Relaxed surfaces of TaSi2 (P6422)

Miller indices refer to the conventional cell with roughly a = 4.8 Å, c = 6.6 Å. A slab's termination, or an adsorbate's site, needn't be the most stable one. Unless it was free, the lattice is the bulk crystal's, which may come from another functional.

A (11-21) slab (30 Si and 15 Ta atoms), relaxed in r2SCAN:
45
Lattice="8.1127 0 0 3.889 7.1198 0 0 0 24.7426" pbc="T T F"
Si 1.811 0.251 7.484
Si 7.012 4.842 7.632
Ta 8.45 2.561 7.706
Si 5.975 1.862 7.833
Si 4.49 4.516 7.78
Ta 11.322 6.802 7.959
Si 2.813 2.463 8.127
Si 9.482 4.907 8.151
Ta 4.213 0.063 8.337
Si 7.037 3.413 9.705
Ta 5.662 5.746 9.796
Si 8.493 0.956 9.863
Ta 4.534 2.733 10.045
Si 6.048 0.3 10.136
Si 3.131 5.165 10.055
Si 8.195 5.584 10.404
Si 2.808 0.881 10.544
Ta 9.539 3.238 10.487
Ta 7.068 1.768 12.024
Si 5.648 4.099 12.031
Si 4.245 6.546 11.97
Si 4.558 1.179 12.371
Si 3.217 3.44 12.371
Ta 9.891 5.866 12.371
Si 1.473 1.623 12.711
Ta 6.727 6.379 12.719
Si 8.111 4.027 12.773
Si 5.659 2.572 14.198
Si 7.062 0.099 14.338
Ta 4.252 4.915 14.256
Si 8.504 6.57 14.607
Ta 3.206 1.945 14.698
Si 9.857 4.342 14.688
Ta 8.133 2.4 14.947
Si 6.757 4.739 14.88
Si 1.409 0.075 15.038
Ta 5.703 0.947 16.406
Si 4.268 3.326 16.616
Si 10.927 5.765 16.592
Ta 8.383 5.058 16.784
Si 3.279 0.263 16.91
Si 1.663 2.838 16.962
Ta 5.369 5.546 17.037
Si 8.28 0.781 17.111
Si 6.69 3.145 17.258

A (10-11) slab (18 Si and 9 Ta atoms), relaxed in r2SCAN:
27
Lattice="4.7795 0 0 2.3897 7.7527 0 0 0 25.4585" pbc="T T F"
Si 3.531 2.445 7.622
Si 2.384 0.258 8.14
Ta 1.114 2.599 8.694
Si 6.072 5.167 8.67
Ta 2.394 7.426 9.241
Ta 3.625 4.404 9.81
Si 3.49 1.812 9.929
Si 4.776 6.663 10.265
Si 1.257 1.141 10.94
Si 1.267 3.7 11.007
Si 2.408 5.872 11.585
Ta 3.579 0.361 12.133
Si 3.536 2.998 12.139
Ta 4.79 5.181 12.729
Ta 1.189 2.247 13.326
Si 3.536 7.363 13.32
Si 2.408 4.489 13.873
Si 3.647 1.467 14.518
Si 6.046 6.661 14.451
Si 4.776 3.698 15.193
Si 1.1 0.796 15.53
Ta 3.625 5.957 15.648
Ta 2.394 2.935 16.218
Ta 3.504 0.009 16.765
Si 6.072 5.194 16.789
Si 4.774 2.35 17.319
Si 1.141 0.163 17.836

A (10-13) slab (36 Si and 18 Ta atoms), relaxed in r2SCAN with the first 21 atoms held:
54
Lattice="4.7795 0 0 2.3897 14.0416 0 0 0 26.8" pbc="T T F"
Si 4.779 5.239 11.315
Si 3.524 9.34 11.621
Si 3.645 14.021 11.621
Ta 2.39 4.08 11.926
Si 6.035 8.182 12.232
Si 5.914 12.862 12.232
Si 4.779 2.922 12.538
Ta 3.585 6.931 12.893
Ta 3.585 11.611 12.893
Si 2.39 1.579 13.247
Si 1.135 5.68 13.553
Si 6.035 10.36 13.553
Ta 4.779 0.42 13.859
Si 3.645 4.521 14.164
Si 3.524 9.202 14.164
Si 4.779 13.303 14.47
Ta 1.195 3.27 14.825
Ta 5.974 7.951 14.825
Si 2.39 11.96 15.179
Si 3.524 2.019 15.485
Si 3.645 6.7 15.485
Si 4.779 12.307 7.484
Ta 2.334 11.425 8.231
Si 3.439 1.329 8.365
Si 3.617 5.834 8.51
Si 4.677 10.13 8.743
Ta 1.072 0.12 9.053
Ta 1.229 4.927 9.141
Si 2.421 8.991 9.303
Si 3.596 3.567 9.516
Si 5.83 13.047 9.649
Ta 4.831 7.743 10.01
Si 1.187 2.483 10.15
Si 3.647 11.824 10.336
Si 2.428 6.671 10.491
Ta 3.594 1.22 11.019
Ta 5.973 10.621 10.995
Ta 4.755 10.802 15.781
Si 1.252 0.857 16.103
Si 1.173 5.51 16.17
Si 2.369 9.657 16.384
Ta 3.572 4.301 16.742
Ta 5.956 13.646 16.769
Si 4.811 8.212 17.181
Si 1.122 3.02 17.455
Si 3.512 12.362 17.573
Ta 2.423 7.186 17.678
Si 3.637 1.991 18.042
Si 6.009 11.202 18.055
Si 4.889 5.962 18.294
Ta 1.212 0.601 18.605
Ta 3.61 9.932 18.562
Si 5.972 9.033 19.228
Si 3.607 0.188 19.516

A (0001) slab (12 Si and 6 Ta atoms), relaxed in r2SCAN:
18
Lattice="4.7795 0 0 -2.3897 4.1392 0 0 0 25.8255" pbc="T T F"
Si 0.011 1.451 7.347
Si 2.379 2.689 7.347
Ta 2.39 0 7.528
Si 1.122 0.647 9.61
Ta -1.195 2.07 9.639
Si 1.268 3.492 9.61
Si 3.633 0.651 11.816
Ta 1.195 2.07 11.815
Si -1.243 3.488 11.816
Ta 2.39 0 14.01
Si 0.009 1.318 14.009
Si 2.38 2.821 14.009
Si 1.121 0.648 16.215
Ta -1.195 2.07 16.186
Si 1.268 3.491 16.215
Ta 1.195 2.07 18.298
Si 3.518 0.716 18.478
Si -1.128 3.423 18.478

A (21-32) slab (48 Si and 24 Ta atoms), relaxed in r2SCAN with the first 27 atoms held:
72
Lattice="8.1127 0 0 -2.4811 11.3221 0 0 0 26.1475" pbc="T T F"
Si -2.17 10.638 11.096
Ta -0.369 8.758 11.156
Si 2.1 7.984 11.438
Si 1.074 11.143 11.638
Si 1.79 1.657 11.686
Si 3.508 10.412 11.814
Si 4.892 2.03 12.085
Ta 3.162 3.976 12.097
Ta 7.397 1.365 12.332
Si 4.534 6.294 12.508
Ta 6.336 4.415 12.567
Si 0.692 3.64 12.85
Si -0.334 6.8 13.05
Si 6.013 8.636 13.097
Si 2.1 6.068 13.226
Si 1.003 9.008 13.497
Ta -0.727 10.954 13.509
Ta 3.508 8.343 13.744
Si 3.126 1.95 13.92
Ta 4.928 0.071 13.979
Si 4.916 10.618 14.262
Si 6.371 2.456 14.462
Si 4.605 4.292 14.509
Si 0.692 1.724 14.638
Si -0.405 4.665 14.909
Ta 5.978 6.61 14.921
Ta 2.1 3.999 15.156
Si 0.412 3.394 7.538
Si 3.547 3.83 7.848
Si 5.452 0.52 7.851
Ta 1.746 5.636 8.044
Ta 5.957 3.022 8.191
Si 3.044 7.962 8.312
Ta 4.812 6.068 8.412
Si -0.793 5.318 8.464
Si 6.222 8.242 8.642
Si 4.822 10.312 8.903
Si 0.636 7.741 8.954
Ta 0.352 1.364 9.337
Si -0.27 10.873 9.292
Ta 2.159 10.047 9.544
Si 1.716 3.613 9.641
Ta 3.566 1.818 9.75
Si 6.024 1.038 10.114
Si 4.957 4.18 10.248
Si 3.176 6.012 10.319
Si -0.724 3.475 10.368
Si 6.288 6.385 10.611
Ta 4.555 8.329 10.7
Ta 0.683 5.702 10.914
Si -0.76 8.946 15.345
Ta 0.992 7.021 15.471
Si 3.483 6.274 15.678
Si 2.491 9.41 15.861
Si 4.946 8.716 16.003
Si 0.683 11.292 15.972
Si 6.26 0.263 16.232
Ta 4.542 2.273 16.355
Ta -1.833 10.999 16.552
Ta -0.361 2.627 16.781
Si 5.945 4.57 16.837
Si 2.098 1.989 17.011
Si 0.957 4.832 17.374
Si -0.724 6.914 17.412
Si 3.468 4.488 17.455
Ta 0.695 9.293 17.632
Ta 4.917 6.764 17.811
Si 2.43 7.439 17.815
Ta 3.856 9.613 18.089
Si 4.434 0.181 18.157
Si 6.791 0.891 18.45
Si -1.744 9.007 18.42

A (21-32) slab (48 Si and 24 Ta atoms), relaxed in r2SCAN with the first 27 atoms held:
72
Lattice="8.1127 0 0 -2.4811 11.3221 0 0 0 25.9953" pbc="T T F"
Ta 0.692 5.708 10.968
Si -2.17 10.638 11.144
Ta -0.369 8.758 11.203
Si 2.1 7.984 11.486
Si 1.79 1.657 11.733
Si 1.074 11.143 11.686
Si 3.508 10.412 11.862
Si 4.892 2.03 12.132
Ta 3.162 3.976 12.144
Ta 7.397 1.365 12.38
Ta 6.336 4.415 12.615
Si 4.534 6.294 12.556
Si 0.692 3.64 12.898
Si -0.334 6.8 13.097
Si 6.013 8.636 13.145
Si 2.1 6.068 13.273
Si 1.003 9.008 13.544
Ta -0.727 10.954 13.556
Ta 3.508 8.343 13.792
Ta 4.928 0.071 14.027
Si 3.126 1.95 13.967
Si 4.916 10.618 14.31
Si 6.371 2.456 14.509
Si 4.605 4.292 14.557
Si 0.692 1.724 14.685
Si -0.405 4.665 14.956
Ta 5.978 6.61 14.968
Si 2.373 1.527 7.504
Si 0.41 3.365 7.59
Si 4.64 0.717 7.696
Si 3.506 3.748 7.804
Ta 1.76 5.649 8.095
Ta 5.964 3.05 8.233
Ta 4.786 6.019 8.439
Si 3.089 8 8.381
Si -0.776 5.349 8.544
Si 6.16 8.243 8.66
Si 4.753 10.287 8.932
Si 0.629 7.743 8.994
Ta 0.42 1.346 9.34
Si -0.236 10.87 9.27
Ta 2.145 10.061 9.574
Si 1.724 3.654 9.728
Ta 3.566 1.876 9.877
Si 6.015 0.993 9.951
Si 4.969 4.176 10.294
Si -0.71 3.447 10.424
Si 3.184 6.009 10.37
Si 6.297 6.39 10.65
Ta 4.572 8.317 10.781
Ta 2.103 4.012 15.165
Si -0.757 8.942 15.371
Ta 0.993 7.027 15.526
Si 3.483 6.282 15.708
Si 2.523 9.453 15.906
Si 4.94 8.726 16.026
Si 0.718 11.297 16.039
Ta 4.54 2.274 16.368
Si 6.336 0.369 16.57
Ta -1.797 10.97 16.566
Ta -0.365 2.669 16.774
Si 5.93 4.545 16.91
Si 2.084 1.982 17.044
Si 0.961 4.854 17.389
Si -0.735 6.901 17.448
Si 3.459 4.49 17.466
Ta 0.692 9.273 17.653
Ta 4.909 6.768 17.842
Si 2.413 7.41 17.875
Ta 3.881 9.558 18.131
Si 4.51 0.151 18.158
Si -1.739 9.012 18.442

A (21-31) slab (42 Si and 21 Ta atoms), relaxed in r2SCAN with the first 24 atoms held:
63
Lattice="8.1127 0 0 1.0732 10.5048 0 0 0 25.4137" pbc="T T F"
Si 5.344 10.05 10.76
Si 5.655 5.393 11.129
Ta 1.777 7.171 11.065
Ta 6.716 7.763 11.318
Ta 7.063 3.102 11.572
Si 3.221 4.794 11.585
Si 8.089 5.475 11.877
Si 0.358 0.811 12.015
Si 4.557 2.593 12.066
Si 1.455 3.095 12.282
Ta 6.001 0.216 12.586
Si 2.839 8.942 12.65
Ta 2.827 0.807 12.84
Ta 4.247 6.651 13.094
Si 8.517 8.344 13.106
Si 5.273 9.025 13.399
Si 5.655 4.36 13.537
Si 1.742 6.142 13.588
Si 6.752 6.644 13.803
Ta 3.185 3.765 14.108
Si 7.063 1.987 14.172
Ta 8.124 4.357 14.362
Si 4.628 1.388 14.628
Ta 1.431 10.201 14.615
Si 1.762 0.422 7.494
Si 6.2 2.265 7.759
Ta 7.414 0.081 8.095
Si 2.549 2.785 8.056
Si 4.188 8.736 8.18
Ta 4.158 0.71 8.38
Si 1.691 8.37 8.436
Si 6.636 8.9 8.626
Ta 5.658 6.508 8.733
Si 7.095 4.249 8.942
Si 3.222 5.88 9.048
Si 8.161 6.542 9.168
Ta 4.636 3.594 9.536
Si 0.375 1.832 9.573
Ta 1.432 4.214 9.84
Si 6.038 1.234 10.088
Ta 2.847 10.035 10.137
Si 2.797 1.905 10.386
Si 4.24 7.756 10.519
Si 8.427 9.547 10.486
Si 1.389 2.08 14.917
Si 2.834 7.921 15.007
Si 7.019 9.747 15.098
Si 3.936 10.186 15.285
Si 4.252 5.526 15.747
Ta 8.459 7.355 15.696
Ta 5.288 7.924 15.885
Ta 5.681 3.237 16.038
Si 1.713 4.987 16.303
Si 6.705 5.55 16.343
Si 7.045 1.013 16.704
Si 3.244 2.725 16.709
Si 8.205 3.189 16.845
Ta 4.495 0.434 17.05
Ta 1.486 0.921 17.222
Si 1.513 9.142 17.217
Ta 2.878 6.941 17.406
Si 7.133 8.977 17.463
Si 3.922 9.129 17.988

A (22-41) slab (54 Si and 27 Ta atoms), relaxed in r2SCAN with the first 31 atoms held:
81
Lattice="8.2783 0 0 4.1392 13.3266 0 0 0 25.1471" pbc="T T F"
Si 5.449 12.47 10.644
Ta 8.278 12.47 10.644
Si 11.107 12.47 10.644
Si 4.794 7.967 10.977
Ta 10.348 7.956 11.036
Si 7.623 7.945 11.095
Si 3.484 10.116 11.368
Ta 6.209 10.106 11.428
Si 8.933 10.095 11.487
Ta 4.139 5.592 11.82
Si 6.968 5.592 11.82
Si 9.588 5.592 11.82
Si 0.655 1.089 12.152
Ta 6.209 1.078 12.211
Si 3.484 1.068 12.271
Si 7.623 3.239 12.544
Ta 2.07 3.228 12.603
Si 4.794 3.217 12.663
Ta 4.139 12.041 12.995
Si 6.968 12.041 12.995
Si 9.588 12.041 12.995
Si 8.933 7.538 13.328
Si 3.484 7.517 13.446
Ta 6.209 7.527 13.387
Si 7.623 9.688 13.719
Si 4.794 9.666 13.838
Ta 10.348 9.677 13.779
Si 2.829 5.163 14.171
Si 5.449 5.163 14.171
Ta 8.278 5.163 14.171
Si 4.794 0.661 14.503
Si 0.649 1.977 7.482
Si 3.535 1.851 7.632
Ta 6.215 1.943 7.705
Si 7.609 4.049 7.888
Si 4.724 4.053 7.978
Ta 2.055 3.969 8.061
Si 9.727 12.831 8.297
Si 6.695 12.877 8.254
Ta 4.069 12.977 8.373
Si 8.961 8.425 8.687
Si 3.569 8.366 8.76
Ta 6.247 8.407 8.868
Si 4.77 10.525 9.009
Si 7.604 10.531 8.991
Ta 10.366 10.509 9.186
Si 5.532 5.988 9.351
Si 2.761 6.078 9.36
Ta 8.293 6.015 9.467
Si 4.769 1.504 9.81
Ta 2.064 1.532 9.892
Si 7.626 1.51 9.958
Si 3.499 3.671 10.204
Ta 6.198 3.634 10.26
Si 8.928 3.647 10.322
Ta 2.071 0.663 14.542
Si 7.639 0.634 14.63
Si 3.5 2.795 14.863
Ta 6.217 2.785 14.912
Si 8.928 2.798 15.005
Si 11.131 11.596 15.343
Si 5.429 11.645 15.352
Ta 8.28 11.607 15.426
Ta 10.359 7.104 15.634
Si 4.763 7.111 15.797
Si 7.605 7.105 15.83
Ta 6.232 9.278 16.009
Si 3.536 9.218 16.131
Si 8.987 9.197 16.184
Ta 4.073 4.667 16.444
Si 9.721 4.782 16.522
Si 6.702 4.757 16.582
Ta 6.213 0.271 16.788
Si 0.614 0.275 16.935
Si 3.456 0.272 16.975
Ta 2.105 2.388 17.119
Si 7.687 2.469 17.175
Si 4.827 2.34 17.331
Ta 4.142 11.213 17.584
Si 9.897 11.153 17.589
Si 6.658 11.296 17.612
